Relaxed structures: P42/mnm MoO2(001) on Fm-3m PbS(100)

4 cells of MoO2(001) on 5 of PbS(100), with [010] along [01-3]; the film is strained by −4.3% and −4.3% in the plane and +5.1% along its normal. The learned potential PET-MAD placed the film on the substrate, for up to three pairs of terminations. DFT then relaxed up to 6 Å on each side of the interface, with the rest of the substrate held and the rest of the film rigid, and the same atoms of each slab alone.

The interface (36 Mo, 72 O, 40 Pb and 40 S atoms), relaxed in r2SCAN+rVV10:
188
Lattice="4.2033 8.4066 0 -8.4066 4.2033 0 0 0 48" pbc="T T F"
Pb -2.097 2.104 6.632
Pb -6.3 6.307 6.632
Pb -2.097 6.307 6.632
Pb 2.106 6.307 6.632
Pb -2.097 10.511 6.632
S -8.4 4.211 6.678
S -4.197 4.211 6.678
S 0.006 4.211 6.678
S -4.197 8.414 6.678
S 0.006 8.414 6.678
S -2.096 2.099 9.409
S -6.3 6.302 9.409
S -2.096 6.302 9.409
S 2.107 6.302 9.409
S -2.096 10.505 9.409
Pb -4.201 4.201 9.453
Pb 0.003 4.201 9.453
Pb -4.201 8.404 9.453
Pb 0.003 8.404 9.453
Pb -4.201 12.607 9.453
S 0 0 12.562
Pb -2.102 2.102 12.562
S -4.203 4.203 12.562
S 0 4.203 12.562
Pb -6.305 6.305 12.562
Pb -2.102 6.305 12.562
Pb 2.102 6.305 12.562
S -4.203 8.407 12.562
S 0 8.407 12.562
Pb -2.102 10.508 12.562
Pb 0 0 15.534
S -2.102 2.102 15.534
Pb -4.203 4.203 15.534
Pb 0 4.203 15.534
S -6.305 6.305 15.534
S -2.102 6.305 15.534
S 2.102 6.305 15.534
Pb -4.203 8.407 15.534
Pb 0 8.407 15.534
S -2.102 10.508 15.534
S 0 0 18.507
Pb -2.102 2.102 18.507
S -4.203 4.203 18.507
S 0 4.203 18.507
Pb -6.305 6.305 18.507
Pb -2.102 6.305 18.507
Pb 2.102 6.305 18.507
S -4.203 8.407 18.507
S 0 8.407 18.507
Pb -2.102 10.508 18.507
Pb 0 0 21.479
S -2.102 2.102 21.479
Pb -4.203 4.203 21.479
Pb 0 4.203 21.479
S -6.305 6.305 21.479
S -2.102 6.305 21.479
S 2.102 6.305 21.479
Pb -4.203 8.407 21.479
Pb 0 8.407 21.479
S -2.102 10.508 21.479
S -0.01 8.454 24.328
S 0.027 0.069 24.415
S -4.171 4.225 24.404
S -0.011 4.23 24.362
Pb -6.233 6.237 24.392
Pb -2.146 6.218 24.395
Pb 2.128 6.424 24.419
S -4.176 8.463 24.429
Pb -2.141 10.575 24.36
Pb -2.122 2.016 24.477
Pb 0.44 4.09 27.12
S 1.892 6.373 27.188
Pb -0.572 8.235 27.235
Pb -4.368 8.906 27.372
S -2.247 10.746 27.435
S -5.47 6.31 27.503
S -2.619 1.393 27.664
S -1.65 5.58 27.788
Pb -3.887 3.882 27.939
Pb 0.331 0.7 28.168
Mo -2.785 10.925 29.726
Mo -5.191 6.693 29.818
O -3.389 7.386 29.825
O -0.563 8.336 29.8
O -4.598 10.229 29.755
O 0.955 5.049 29.909
O -5.319 3.266 30.004
O -2.742 3.977 30.048
Mo -0.925 4.585 30.035
O -6.933 6.014 30.022
Mo 1.329 8.857 30.029
O -1.034 0.945 30.08
Mo 2.438 5.487 30.927
Mo -2.018 7.917 30.944
O -1.313 6.094 31.163
O 1.713 7.316 31.163
O -3.469 1.797 31.288
O -0.369 3.191 31.319
O -2.587 9.735 31.347
O -4.589 5.533 31.41
O -5.422 7.899 31.414
O -3.402 12.105 31.396
Mo 0.254 1.347 31.537
Mo -4.058 3.654 31.5
Mo -0.739 4.697 32.512
Mo 1.137 8.695 32.501
O 1.134 5.243 32.599
O -0.741 8.166 32.596
O -1.25 0.937 32.747
O -2.557 4.063 32.73
O -3.076 7.407 32.702
O -4.929 10.213 32.692
O -5.462 3.111 32.825
O -6.747 6.1 32.846
Mo -4.951 6.752 32.996
Mo -3.054 10.863 32.962
O -0.383 3.401 34.044
Mo -3.95 3.489 34.035
Mo 0.144 1.507 34.059
O -1.165 5.881 34.081
O 1.552 7.527 34.079
O 0.778 10.006 34.05
O -7.713 3.874 34.217
O -4.5 5.316 34.232
Mo 2.271 5.721 34.242
Mo -1.882 7.689 34.249
O -5.498 8.133 34.243
O -2.515 9.482 34.222
O -1.142 1.004 35.581
O -5.345 3.106 35.581
O -2.665 3.994 35.583
Mo -0.853 4.6 35.583
O 0.96 5.208 35.581
O -6.868 6.096 35.583
Mo -5.056 6.702 35.583
O -3.244 7.309 35.581
O -0.563 8.197 35.583
Mo 1.249 8.803 35.583
O -4.767 10.299 35.583
Mo -2.954 10.905 35.583
O -3.41 1.711 37.023
O -0.396 3.285 37.023
O -7.614 3.813 37.023
O -4.6 5.387 37.023
O -1.309 5.914 37.023
O 1.705 7.489 37.023
O -5.512 8.016 37.023
O -2.498 9.59 37.023
Mo 0.197 1.446 37.204
Mo -4.006 3.548 37.204
Mo 2.299 5.649 37.204
Mo -1.904 7.751 37.204
O -1.167 1.03 38.533
O -5.37 3.132 38.533
O -2.642 3.96 38.534
Mo -0.853 4.597 38.527
O 0.935 5.234 38.533
O -6.845 6.062 38.534
Mo -5.056 6.699 38.527
O -3.268 7.335 38.533
O -0.541 8.164 38.534
Mo 1.249 8.801 38.527
O -4.744 10.265 38.534
Mo -2.955 10.902 38.527
O -3.455 1.759 39.836
O -0.353 3.237 39.844
O -7.659 3.86 39.836
O -4.557 5.339 39.844
O -1.354 5.962 39.836
O 1.748 7.441 39.844
O -5.557 8.064 39.836
O -2.455 9.542 39.844
Mo 0.196 1.446 39.932
Mo -4.008 3.548 39.932
Mo 2.297 5.649 39.932
Mo -1.906 7.751 39.932
Mo -0.855 4.601 41.061
Mo -5.059 6.703 41.061
Mo 1.246 8.805 41.061
Mo -2.957 10.906 41.061
O -1.242 1.007 41.381
O -5.445 3.108 41.381
O -2.57 3.999 41.384
O 0.86 5.21 41.381
O -6.774 6.101 41.384
O -3.344 7.312 41.381
O -0.469 8.202 41.384
O -4.672 10.304 41.384

The strained slab of P42/mnm MoO2(001) alone (36 Mo and 72 O atoms), relaxed in r2SCAN+rVV10:
108
Lattice="4.2033 8.4066 0 -8.4066 4.2033 0 0 0 25.6" pbc="T T F"
O -2.539 3.967 6.697
O -6.741 6.068 6.698
O -1.087 0.933 7.069
O -5.291 3.034 7.07
O 0.862 5.369 7.13
O -3.341 7.47 7.13
O -0.488 8.359 7.167
O -4.691 10.461 7.168
Mo 1.243 8.906 7.252
Mo -2.96 11.006 7.251
Mo -0.813 4.655 7.371
Mo -5.017 6.756 7.37
Mo 0.473 1.374 8.097
Mo -3.73 3.476 8.098
O -0.306 3.137 8.415
O -4.51 5.239 8.414
O -1.438 6.026 8.531
O -5.641 8.128 8.531
Mo 2.28 5.803 8.633
Mo -1.924 7.904 8.632
O -3.236 1.72 8.719
O -7.438 3.821 8.718
O 1.709 7.657 8.707
O -2.494 9.759 8.707
Mo -0.975 4.521 9.762
Mo -5.179 6.623 9.762
O -2.87 3.936 9.896
O 0.846 5.22 9.905
O -7.073 6.038 9.896
O -3.358 7.321 9.905
O -1.004 1.02 10.046
O -5.207 3.121 10.045
O -0.478 8.275 9.996
O -4.681 10.377 9.996
Mo 1.363 8.887 10.281
Mo -2.84 10.989 10.28
Mo 2.284 5.597 11.212
Mo -1.919 7.699 11.212
O -0.523 3.355 11.294
O -4.726 5.457 11.294
O -1.366 5.828 11.299
O -5.569 7.93 11.299
Mo 0.174 1.54 11.508
O -3.359 1.855 11.524
Mo -4.03 3.642 11.508
O -7.562 3.957 11.524
O 1.738 7.396 11.481
O -2.465 9.498 11.48
O -1.134 1.009 12.823
O -5.337 3.11 12.823
O -2.657 3.998 12.825
Mo -0.845 4.604 12.825
O 0.968 5.212 12.823
O -6.86 6.1 12.825
Mo -5.048 6.706 12.825
O -3.236 7.314 12.823
O -0.555 8.202 12.825
Mo 1.257 8.808 12.825
O -4.758 10.303 12.825
Mo -2.946 10.909 12.825
O -3.402 1.715 14.265
O -0.388 3.29 14.265
O -7.606 3.817 14.265
O -4.592 5.391 14.265
O -1.301 5.919 14.265
O 1.713 7.493 14.265
O -5.504 8.02 14.265
O -2.49 9.595 14.265
Mo 0.205 1.45 14.446
Mo -3.998 3.552 14.446
Mo 2.307 5.654 14.446
Mo -1.896 7.755 14.446
O -1.158 1.035 15.775
O -5.362 3.136 15.775
O -2.634 3.965 15.776
Mo -0.845 4.602 15.769
O 0.943 5.238 15.775
O -6.837 6.066 15.776
Mo -5.048 6.703 15.769
O -3.26 7.34 15.775
O -0.532 8.168 15.776
Mo 1.257 8.805 15.769
O -4.736 10.27 15.776
Mo -2.946 10.907 15.769
O -3.447 1.763 17.078
O -0.345 3.242 17.086
O -7.651 3.865 17.078
O -4.548 5.343 17.086
O -1.346 5.966 17.078
O 1.757 7.445 17.086
O -5.549 8.068 17.078
O -2.447 9.547 17.086
Mo 0.204 1.45 17.173
Mo -4 3.552 17.173
Mo 2.305 5.654 17.173
Mo -1.898 7.755 17.173
Mo -0.847 4.606 18.303
Mo -5.05 6.707 18.303
Mo 1.254 8.809 18.303
Mo -2.949 10.911 18.303
O -1.234 1.011 18.623
O -5.437 3.113 18.623
O -2.562 4.003 18.626
O 0.868 5.215 18.623
O -6.765 6.105 18.626
O -3.335 7.316 18.623
O -0.46 8.206 18.626
O -4.664 10.308 18.626
